Relaxed structures from a DFT study of (benzene)(1,3-cyclohexadiene)ruthenium adsorbed on bare TiN(100)

They can include metastable forms and reference structures, such as a clean host or a free molecule. Learned potentials proposed many of the starting structures, and made any amorphous part.

A slab (C12H14N52RuTi52), relaxed in r2SCAN+rVV10 with the first 52 atoms held:
131
Lattice="10.77 0 0 0 10.77 0 0 0 27" pbc="T T F"
N 0 0 5
Ti 2.071 0.414 5
N 4.142 0.828 5
Ti 6.213 1.243 5
N 8.285 1.657 5
Ti 10.356 2.071 5
N 1.657 2.485 5
Ti 3.728 2.9 5
N 5.799 3.314 5
Ti 7.87 3.728 5
N 9.941 4.142 5
Ti 1.243 4.557 5
N 3.314 4.971 5
Ti 5.385 5.385 5
N 7.456 5.799 5
Ti 9.527 6.213 5
N 0.828 6.628 5
Ti 2.9 7.042 5
N 4.971 7.456 5
Ti 7.042 7.87 5
N 9.113 8.285 5
Ti 0.414 8.699 5
N 2.485 9.113 5
Ti 4.557 9.527 5
N 6.628 9.941 5
Ti 8.699 10.356 5
Ti 0 0 7.112
N 2.071 0.414 7.112
Ti 4.142 0.828 7.112
N 6.213 1.243 7.112
Ti 8.285 1.657 7.112
N 10.356 2.071 7.112
Ti 1.657 2.485 7.112
N 3.728 2.9 7.112
Ti 5.799 3.314 7.112
N 7.87 3.728 7.112
Ti 9.941 4.142 7.112
N 1.243 4.557 7.112
Ti 3.314 4.971 7.112
N 5.385 5.385 7.112
Ti 7.456 5.799 7.112
N 9.527 6.213 7.112
Ti 0.828 6.628 7.112
N 2.9 7.042 7.112
Ti 4.971 7.456 7.112
N 7.042 7.87 7.112
Ti 9.113 8.285 7.112
N 0.414 8.699 7.112
Ti 2.485 9.113 7.112
N 4.557 9.527 7.112
Ti 6.628 9.941 7.112
N 8.699 10.356 7.112
Ti 2.068 0.401 9.221
N 4.145 0.829 9.236
Ti 6.23 1.232 9.234
N 8.286 1.653 9.243
Ti 10.346 2.07 9.218
N 1.657 2.485 9.238
Ti 3.734 2.9 9.217
N 5.801 3.31 9.235
Ti 7.869 3.715 9.224
N 9.939 4.143 9.241
Ti 1.24 4.561 9.215
N 3.31 4.974 9.234
Ti 5.383 5.381 9.21
N 7.455 5.799 9.236
Ti 9.53 6.221 9.23
Ti 2.878 7.056 9.231
N 4.97 7.456 9.229
Ti 7.054 7.886 9.223
Ti 4.563 9.532 9.22
N 6.631 9.943 9.236
Ti 8.708 10.354 9.21
N 0.821 6.633 9.268
N 9.116 8.283 9.276
Ti 0.401 8.704 9.251
N 2.48 9.117 9.254
N 0.004 10.768 9.266
Ti 4.146 0.835 11.218
Ti 1.664 2.491 11.225
Ti 5.798 3.316 11.225
Ti 9.936 4.131 11.231
Ti 3.312 4.973 11.221
Ti 7.459 5.792 11.222
Ti 4.976 7.446 11.206
Ti 0.001 0.04 11.326
N 6.201 1.26 11.342
Ti 8.286 1.641 11.268
Ti 0.798 6.601 11.299
N 2.908 7.035 11.343
N 7.031 7.833 11.332
N 0.402 8.7 11.301
Ti 2.507 9.123 11.292
Ti 6.649 9.936 11.291
N 8.706 10.36 11.266
N 2.086 0.438 11.354
N 10.364 2.079 11.381
N 3.73 2.903 11.378
N 7.866 3.725 11.388
N 1.241 4.562 11.394
N 5.379 5.381 11.375
N 9.51 6.192 11.363
Ti 9.071 8.3 11.362
N 4.566 9.528 11.365
H 3.378 8.842 13.284
Ru 0.393 8.852 13.37
H 2.185 6.606 13.777
H 6.804 8.327 13.799
C 7.53 9.131 13.807
C 7.09 10.433 13.76
H 6.025 10.645 13.759
C 8.032 0.739 13.911
H 7.686 1.771 13.861
C 2.475 8.789 13.899
C 8.907 8.784 14.122
H 2.252 0.128 14.187
C 9.306 0.458 14.33
C 1.876 7.529 14.256
H 9.974 1.272 14.597
H 8.985 7.831 14.633
C 1.929 9.928 14.56
C 9.733 9.879 14.615
C 0.859 7.626 15.229
H 0.254 6.737 15.394
H 10.185 9.781 15.591
C 1.686 9.857 16.051
C 1.08 8.499 16.447
H 1.04 10.683 16.366
H 2.639 10.019 16.569
H 0.14 8.629 16.99
H 1.744 7.973 17.143

A slab (C12H14N52RuTi52), relaxed in r2SCAN+rVV10 with the first 52 atoms held:
131
Lattice="10.77 0 0 0 10.77 0 0 0 27" pbc="T T F"
N 0 0 5
Ti 2.071 0.414 5
N 4.142 0.828 5
Ti 6.213 1.243 5
N 8.285 1.657 5
Ti 10.356 2.071 5
N 1.657 2.485 5
Ti 3.728 2.9 5
N 5.799 3.314 5
Ti 7.87 3.728 5
N 9.941 4.142 5
Ti 1.243 4.557 5
N 3.314 4.971 5
Ti 5.385 5.385 5
N 7.456 5.799 5
Ti 9.527 6.213 5
N 0.828 6.628 5
Ti 2.9 7.042 5
N 4.971 7.456 5
Ti 7.042 7.87 5
N 9.113 8.285 5
Ti 0.414 8.699 5
N 2.485 9.113 5
Ti 4.557 9.527 5
N 6.628 9.941 5
Ti 8.699 10.356 5
Ti 0 0 7.112
N 2.071 0.414 7.112
Ti 4.142 0.828 7.112
N 6.213 1.243 7.112
Ti 8.285 1.657 7.112
N 10.356 2.071 7.112
Ti 1.657 2.485 7.112
N 3.728 2.9 7.112
Ti 5.799 3.314 7.112
N 7.87 3.728 7.112
Ti 9.941 4.142 7.112
N 1.243 4.557 7.112
Ti 3.314 4.971 7.112
N 5.385 5.385 7.112
Ti 7.456 5.799 7.112
N 9.527 6.213 7.112
Ti 0.828 6.628 7.112
N 2.9 7.042 7.112
Ti 4.971 7.456 7.112
N 7.042 7.87 7.112
Ti 9.113 8.285 7.112
N 0.414 8.699 7.112
Ti 2.485 9.113 7.112
N 4.557 9.527 7.112
Ti 6.628 9.941 7.112
N 8.699 10.356 7.112
N 0 0.001 9.24
Ti 2.074 0.419 9.229
N 4.142 0.828 9.238
Ti 6.21 1.244 9.227
N 8.284 1.657 9.241
Ti 10.359 2.073 9.225
N 1.656 2.485 9.238
Ti 3.727 2.898 9.214
N 5.8 3.314 9.237
Ti 7.87 3.727 9.223
N 9.942 4.142 9.24
Ti 1.246 4.553 9.228
N 3.314 4.971 9.238
Ti 5.384 5.383 9.226
N 7.456 5.798 9.24
Ti 9.528 6.212 9.221
N 0.829 6.627 9.24
Ti 2.901 7.041 9.223
N 4.971 7.456 9.241
Ti 7.041 7.869 9.221
N 9.113 8.285 9.239
Ti 0.415 8.7 9.221
N 2.486 9.114 9.24
Ti 4.556 9.53 9.224
N 6.627 9.941 9.24
Ti 8.697 10.357 9.221
Ti 10.768 0.001 11.229
Ti 4.143 0.836 11.242
Ti 8.285 1.658 11.231
Ti 1.666 2.488 11.243
Ti 5.794 3.313 11.233
Ti 9.941 4.141 11.23
Ti 3.316 4.966 11.235
Ti 7.457 5.798 11.23
Ti 0.83 6.628 11.23
Ti 4.97 7.455 11.231
Ti 9.113 8.284 11.23
Ti 2.486 9.113 11.23
Ti 6.627 9.941 11.231
N 3.729 2.901 11.319
N 2.069 0.409 11.374
N 6.216 1.242 11.38
N 10.355 2.071 11.392
N 7.872 3.729 11.39
N 1.241 4.561 11.378
N 5.386 5.387 11.383
N 9.527 6.214 11.385
N 2.899 7.043 11.389
N 7.043 7.87 11.385
N 0.414 8.699 11.385
N 4.558 9.525 11.39
N 8.699 10.355 11.385
H 1.742 1.076 14.223
C 2.535 1.813 14.221
H 4.123 0.325 14.308
C 3.895 1.384 14.26
C 4.945 2.341 14.314
C 2.224 3.189 14.252
H 1.193 3.521 14.271
C 4.64 3.726 14.314
C 3.287 4.144 14.328
H 5.975 2.006 14.352
H 5.433 4.463 14.372
H 3.05 5.199 14.421
Ru 3.533 2.718 15.991
H 3.098 0.282 17.349
H 2.808 4.999 17.502
C 3.043 1.344 17.582
C 2.884 3.926 17.666
H 0.918 1.351 17.802
C 4.29 1.996 17.844
H 5.244 1.482 17.892
C 4.202 3.417 17.889
H 0.777 3.647 17.884
H 5.086 4.039 17.97
C 1.787 1.771 18.314
C 1.695 3.301 18.366
H 1.784 1.343 19.325
H 1.648 3.656 19.404

A slab (C12H14N52RuTi52), relaxed in r2SCAN+rVV10 with the first 52 atoms held:
131
Lattice="10.77 0 0 0 10.77 0 0 0 27" pbc="T T F"
N 0 0 5
Ti 2.071 0.414 5
N 4.142 0.828 5
Ti 6.213 1.243 5
N 8.285 1.657 5
Ti 10.356 2.071 5
N 1.657 2.485 5
Ti 3.728 2.9 5
N 5.799 3.314 5
Ti 7.87 3.728 5
N 9.941 4.142 5
Ti 1.243 4.557 5
N 3.314 4.971 5
Ti 5.385 5.385 5
N 7.456 5.799 5
Ti 9.527 6.213 5
N 0.828 6.628 5
Ti 2.9 7.042 5
N 4.971 7.456 5
Ti 7.042 7.87 5
N 9.113 8.285 5
Ti 0.414 8.699 5
N 2.485 9.113 5
Ti 4.557 9.527 5
N 6.628 9.941 5
Ti 8.699 10.356 5
Ti 0 0 7.112
N 2.071 0.414 7.112
Ti 4.142 0.828 7.112
N 6.213 1.243 7.112
Ti 8.285 1.657 7.112
N 10.356 2.071 7.112
Ti 1.657 2.485 7.112
N 3.728 2.9 7.112
Ti 5.799 3.314 7.112
N 7.87 3.728 7.112
Ti 9.941 4.142 7.112
N 1.243 4.557 7.112
Ti 3.314 4.971 7.112
N 5.385 5.385 7.112
Ti 7.456 5.799 7.112
N 9.527 6.213 7.112
Ti 0.828 6.628 7.112
N 2.9 7.042 7.112
Ti 4.971 7.456 7.112
N 7.042 7.87 7.112
Ti 9.113 8.285 7.112
N 0.414 8.699 7.112
Ti 2.485 9.113 7.112
N 4.557 9.527 7.112
Ti 6.628 9.941 7.112
N 8.699 10.356 7.112
N 0 0.001 9.241
Ti 2.07 0.418 9.225
N 4.141 0.829 9.24
Ti 6.212 1.244 9.221
N 8.285 1.658 9.24
Ti 10.359 2.075 9.229
N 1.657 2.485 9.239
Ti 3.724 2.901 9.228
N 5.799 3.314 9.24
Ti 7.873 3.729 9.223
N 9.941 4.142 9.238
Ti 1.243 4.555 9.214
N 3.315 4.971 9.237
Ti 5.384 5.384 9.224
N 7.457 5.799 9.24
Ti 9.529 6.211 9.227
N 0.828 6.628 9.237
Ti 2.899 7.039 9.226
N 4.971 7.455 9.24
Ti 7.043 7.869 9.221
N 9.114 8.285 9.24
Ti 0.415 8.698 9.222
N 2.485 9.113 9.241
Ti 4.555 9.526 9.221
N 6.628 9.942 9.239
Ti 8.7 10.357 9.221
Ti 0.001 0 11.231
Ti 4.142 0.827 11.23
Ti 8.283 1.658 11.229
Ti 1.657 2.493 11.246
Ti 5.8 3.315 11.23
Ti 9.948 4.144 11.238
Ti 3.306 4.972 11.236
Ti 7.456 5.798 11.231
Ti 0.829 6.623 11.232
Ti 4.972 7.455 11.23
Ti 9.114 8.285 11.231
Ti 2.485 9.113 11.231
Ti 6.628 9.942 11.23
N 1.242 4.558 11.32
N 2.072 0.412 11.391
N 6.213 1.242 11.385
N 10.353 2.068 11.377
N 3.733 2.898 11.376
N 7.869 3.728 11.391
N 5.386 5.386 11.391
N 9.526 6.216 11.382
N 2.9 7.045 11.382
N 7.042 7.871 11.385
N 0.414 8.7 11.389
N 4.557 9.527 11.385
N 8.698 10.356 11.385
H 1.961 1.944 14.23
C 1.661 2.985 14.227
H 10.302 2.564 14.295
C 0.283 3.344 14.264
H 3.688 3.76 14.288
C 2.637 4.023 14.257
C 10.654 4.702 14.296
C 2.253 5.385 14.288
H 3.007 6.161 14.34
H 9.603 4.958 14.361
C 0.874 5.722 14.37
H 0.573 6.762 14.45
Ru 1.296 4.285 15.992
H 9.959 3.08 17.439
H 3.743 4.353 17.395
C 0.219 3.376 17.628
C 2.712 4.072 17.604
H 0.933 1.371 17.82
H 3.149 1.991 17.807
C 0.438 4.768 17.882
C 1.808 5.151 17.869
H 2.11 6.19 17.939
H 10.412 5.5 17.961
C 1.066 2.331 18.326
C 2.543 2.745 18.315
H 2.938 2.819 19.336
H 0.707 2.188 19.354

A slab (C12H14N52RuTi52), relaxed in rev-vdW-DF2 with the first 52 atoms held:
131
Lattice="10.7851 0 0 0 10.7851 0 0 0 27.0378" pbc="T T F"
N 0 0 5.007
Ti 2.074 0.415 5.007
N 4.148 0.829 5.007
Ti 6.222 1.245 5.007
N 8.297 1.659 5.007
Ti 10.37 2.074 5.007
N 1.659 2.489 5.007
Ti 3.733 2.904 5.007
N 5.807 3.319 5.007
Ti 7.881 3.733 5.007
N 9.955 4.148 5.007
Ti 1.245 4.563 5.007
N 3.319 4.978 5.007
Ti 5.393 5.393 5.007
N 7.466 5.807 5.007
Ti 9.54 6.222 5.007
N 0.829 6.637 5.007
Ti 2.904 7.052 5.007
N 4.978 7.466 5.007
Ti 7.052 7.881 5.007
N 9.126 8.297 5.007
Ti 0.415 8.711 5.007
N 2.489 9.126 5.007
Ti 4.563 9.54 5.007
N 6.637 9.955 5.007
Ti 8.711 10.37 5.007
Ti 0 0 7.122
N 2.074 0.415 7.122
Ti 4.148 0.829 7.122
N 6.222 1.245 7.122
Ti 8.297 1.659 7.122
N 10.37 2.074 7.122
Ti 1.659 2.489 7.122
N 3.733 2.904 7.122
Ti 5.807 3.319 7.122
N 7.881 3.733 7.122
Ti 9.955 4.148 7.122
N 1.245 4.563 7.122
Ti 3.319 4.978 7.122
N 5.393 5.393 7.122
Ti 7.466 5.807 7.122
N 9.54 6.222 7.122
Ti 0.829 6.637 7.122
N 2.904 7.052 7.122
Ti 4.978 7.466 7.122
N 7.052 7.881 7.122
Ti 9.126 8.297 7.122
N 0.415 8.711 7.122
Ti 2.489 9.126 7.122
N 4.563 9.54 7.122
Ti 6.637 9.955 7.122
N 8.711 10.37 7.122
Ti 2.071 0.402 9.233
N 4.151 0.83 9.249
Ti 6.237 1.234 9.241
Ti 10.362 2.074 9.227
Ti 3.738 2.904 9.225
N 5.809 3.315 9.248
Ti 7.88 3.721 9.232
Ti 1.242 4.567 9.224
N 3.315 4.981 9.247
Ti 5.391 5.388 9.219
N 7.466 5.807 9.25
Ti 9.543 6.23 9.24
Ti 2.883 7.065 9.239
N 4.976 7.467 9.241
Ti 7.063 7.896 9.232
Ti 4.569 9.545 9.23
N 6.64 9.957 9.246
Ti 8.719 10.368 9.223
N 0.003 -0.001 9.276
N 8.298 1.656 9.253
N 1.66 2.488 9.252
N 9.953 4.149 9.254
N 0.822 6.642 9.279
N 9.129 8.295 9.287
Ti 0.404 8.716 9.266
N 2.483 9.13 9.265
Ti 4.151 0.837 11.232
Ti 1.667 2.495 11.24
Ti 5.806 3.32 11.239
Ti 9.949 4.138 11.245
Ti 3.318 4.979 11.235
Ti 7.468 5.799 11.237
Ti 4.981 7.456 11.22
Ti 10.783 0.046 11.326
Ti 8.296 1.646 11.275
Ti 0.803 6.607 11.309
N 7.041 7.847 11.348
N 0.401 8.716 11.324
Ti 2.509 9.137 11.304
Ti 6.659 9.952 11.297
N 8.717 10.375 11.289
N 2.088 0.439 11.373
N 6.211 1.26 11.359
N 10.377 2.083 11.396
N 3.735 2.907 11.392
N 7.877 3.73 11.403
N 1.242 4.567 11.408
N 5.386 5.389 11.39
N 9.523 6.201 11.38
N 2.912 7.045 11.36
Ti 9.086 8.309 11.366
N 4.572 9.542 11.38
H 3.402 8.877 13.304
Ru 0.404 8.85 13.393
H 2.223 6.618 13.799
H 6.827 8.295 13.828
C 7.552 9.11 13.844
C 7.105 10.417 13.787
H 6.031 10.627 13.776
C 8.044 0.712 13.94
H 7.693 1.75 13.882
C 2.497 8.812 13.928
H 2.244 0.146 14.216
C 8.928 8.775 14.178
C 1.906 7.544 14.283
C 9.326 0.439 14.361
H 9.996 1.264 14.623
C 1.937 9.948 14.593
H 9.017 7.81 14.681
C 9.755 9.874 14.661
C 0.886 7.628 15.262
H 0.282 6.727 15.425
H 10.215 9.783 15.642
C 1.7 9.87 16.088
H 1.049 10.699 16.414
C 1.101 8.503 16.483
H 2.663 10.034 16.605
H 0.152 8.626 17.032
H 1.772 7.975 17.184

A slab (C12H14N52RuTi52), relaxed in vdW-DF2 with the first 52 atoms held:
131
Lattice="11.0371 0 0 0 11.0371 0 0 0 27.6696" pbc="T T F"
N 0 0 5.124
Ti 2.122 0.424 5.124
N 4.245 0.849 5.124
Ti 6.367 1.274 5.124
N 8.491 1.698 5.124
Ti 10.613 2.122 5.124
N 1.698 2.547 5.124
Ti 3.821 2.972 5.124
N 5.943 3.396 5.124
Ti 8.065 3.821 5.124
N 10.188 4.245 5.124
Ti 1.274 4.67 5.124
N 3.396 5.094 5.124
Ti 5.519 5.519 5.124
N 7.641 5.943 5.124
Ti 9.763 6.367 5.124
N 0.849 6.792 5.124
Ti 2.972 7.217 5.124
N 5.094 7.641 5.124
Ti 7.217 8.065 5.124
N 9.339 8.491 5.124
Ti 0.424 8.915 5.124
N 2.547 9.339 5.124
Ti 4.67 9.763 5.124
N 6.792 10.188 5.124
Ti 8.915 10.613 5.124
Ti 0 0 7.288
N 2.122 0.424 7.288
Ti 4.245 0.849 7.288
N 6.367 1.274 7.288
Ti 8.491 1.698 7.288
N 10.613 2.122 7.288
Ti 1.698 2.547 7.288
N 3.821 2.972 7.288
Ti 5.943 3.396 7.288
N 8.065 3.821 7.288
Ti 10.188 4.245 7.288
N 1.274 4.67 7.288
Ti 3.396 5.094 7.288
N 5.519 5.519 7.288
Ti 7.641 5.943 7.288
N 9.763 6.367 7.288
Ti 0.849 6.792 7.288
N 2.972 7.217 7.288
Ti 5.094 7.641 7.288
N 7.217 8.065 7.288
Ti 9.339 8.491 7.288
N 0.424 8.915 7.288
Ti 2.547 9.339 7.288
N 4.67 9.763 7.288
Ti 6.792 10.188 7.288
N 8.915 10.613 7.288
Ti 6.367 1.281 9.44
Ti 10.608 2.115 9.442
Ti 3.829 2.968 9.445
Ti 8.056 3.819 9.444
Ti 1.275 4.676 9.44
Ti 5.517 5.509 9.442
Ti 7.225 8.065 9.441
Ti 4.667 9.767 9.445
N -0.001 0.002 9.495
Ti 2.118 0.413 9.452
N 4.242 0.848 9.473
N 8.489 1.696 9.472
N 1.698 2.548 9.482
N 5.942 3.397 9.468
N 10.187 4.243 9.476
N 3.396 5.094 9.478
N 7.643 5.943 9.476
Ti 9.78 6.392 9.467
N 0.851 6.792 9.499
Ti 2.953 7.224 9.455
N 5.096 7.639 9.482
N 9.338 8.493 9.499
Ti 0.421 8.911 9.525
N 2.549 9.339 9.495
N 6.791 10.188 9.475
Ti 8.923 10.6 9.459
Ti 4.246 0.864 11.513
Ti 8.466 1.696 11.51
Ti 1.709 2.552 11.514
Ti 5.942 3.39 11.517
Ti 10.177 4.227 11.504
Ti 3.414 5.09 11.509
Ti 7.642 5.927 11.505
Ti 5.105 7.623 11.511
Ti 6.771 10.202 11.512
Ti 11.028 0.082 11.565
N 2.132 0.441 11.646
N 6.365 1.279 11.609
N 3.821 2.972 11.647
N 8.061 3.82 11.64
N 9.729 6.312 11.588
Ti 0.878 6.738 11.629
N 3.003 7.199 11.625
Ti 9.275 8.507 11.625
N 0.434 8.933 11.571
Ti 2.625 9.355 11.569
N 8.886 10.633 11.625
N 10.613 2.127 11.669
N 1.276 4.67 11.659
N 5.518 5.515 11.655
N 7.219 8.063 11.666
N 4.674 9.766 11.666
Ru 0.238 8.587 13.489
H 10.534 5.286 14.382
H 8.608 6.579 14.423
H 6.099 4.004 14.836
H 1.728 6.368 14.764
H 8.676 0.553 14.939
C 5.267 0.697 14.941
C 7.68 0.983 14.924
C 5.102 2.088 14.893
C 7.515 2.373 14.875
H 4.107 2.516 14.884
C 6.225 2.927 14.857
H 8.382 3.024 14.858
C 0.804 6.917 14.929
H 8.728 9.033 14.941
H 4.399 0.047 14.974
C 6.555 0.145 14.955
C 9.603 8.395 15.029
H 6.681 10.106 15.004
C 10.603 6.048 15.169
C 9.301 6.905 15.208
C 0.915 8.183 15.588
C 10.762 8.967 15.644
H 1.865 8.59 15.913
H 10.786 9.987 16.008
H 10.721 5.499 16.113
H 8.777 6.75 16.162
